Relaxed crystal structures

Y2Zr8O19 (P-4m2), relaxed in r2SCAN:
{"group": "P-4m2", "cell": {"a": 3.623, "c": 26.03}, "sites": [["Y", "2g", 0, 0.5, 0.4415], ["Zr", "2g", 0, 0.5, 0.0488], ["Zr", "2g", 0, 0.5, 0.2454], ["Zr", "2g", 0, 0.5, 0.6556], ["Zr", "2g", 0, 0.5, 0.8532], ["O", "1a", 0, 0, 0], ["O", "1b", 0.5, 0.5, 0], ["O", "1c", 0.5, 0.5, 0.5], ["O", "2e", 0, 0, 0.1017], ["O", "2e", 0, 0, 0.2028], ["O", "2e", 0, 0, 0.303], ["O", "2e", 0, 0, 0.4021], ["O", "2f", 0.5, 0.5, 0.0943], ["O", "2f", 0.5, 0.5, 0.1898], ["O", "2f", 0.5, 0.5, 0.287], ["O", "2f", 0.5, 0.5, 0.3855]]}

ZrWO4 (I41/amd), relaxed in r2SCAN:
{"group": "I4_1/amd", "origin": 2, "cell": {"a": 5.014, "c": 10.038}, "sites": [["Zr", "4a", 0, 0.75, 0.125], ["W", "4b", 0, 0.25, 0.375], ["O", "16f", 0.2571, 0, 0]]}

ZrWO4 (P2/c), relaxed in r2SCAN:
{"group": "P2/c", "cell": {"a": 4.837, "b": 5.687, "c": 5.268, "beta": 93.83}, "sites": [["W", "2e", 0, 0.145, 0.25], ["Zr", "2f", 0.5, 0.6715, 0.25], ["O", "4g", 0.2249, 0.1219, 0.9237], ["O", "4g", 0.2688, 0.3755, 0.4028]]}

ZrWO4 (P-1), relaxed in r2SCAN:
{"group": "P-1", "cell": {"a": 4.844, "b": 5.628, "c": 5.17, "alpha": 92.85, "beta": 96.75, "gamma": 88.4}, "sites": [["W", "2i", 0.004, 0.1242, 0.2048], ["Zr", "2i", 0.4711, 0.675, 0.2669], ["O", "2i", 0.2529, 0.1439, 0.9189], ["O", "2i", 0.7837, 0.0995, 0.5439], ["O", "2i", 0.2716, 0.3757, 0.3843], ["O", "2i", 0.7374, 0.374, 0.1106]]}

ZrMoO5 (C2/c), relaxed in r2SCAN:
{"group": "C2/c", "cell": {"a": 8.259, "b": 8.19, "c": 7.813, "beta": 118.97}, "sites": [["Zr", "4a", 0, 0, 0], ["Mo", "4e", 0, 0.3846, 0.25], ["O", "4e", 0, 0.9516, 0.25], ["O", "8f", -0.0123, 0.2565, 0.0622], ["O", "8f", 0.2017, 0.5054, 0.3439]]}
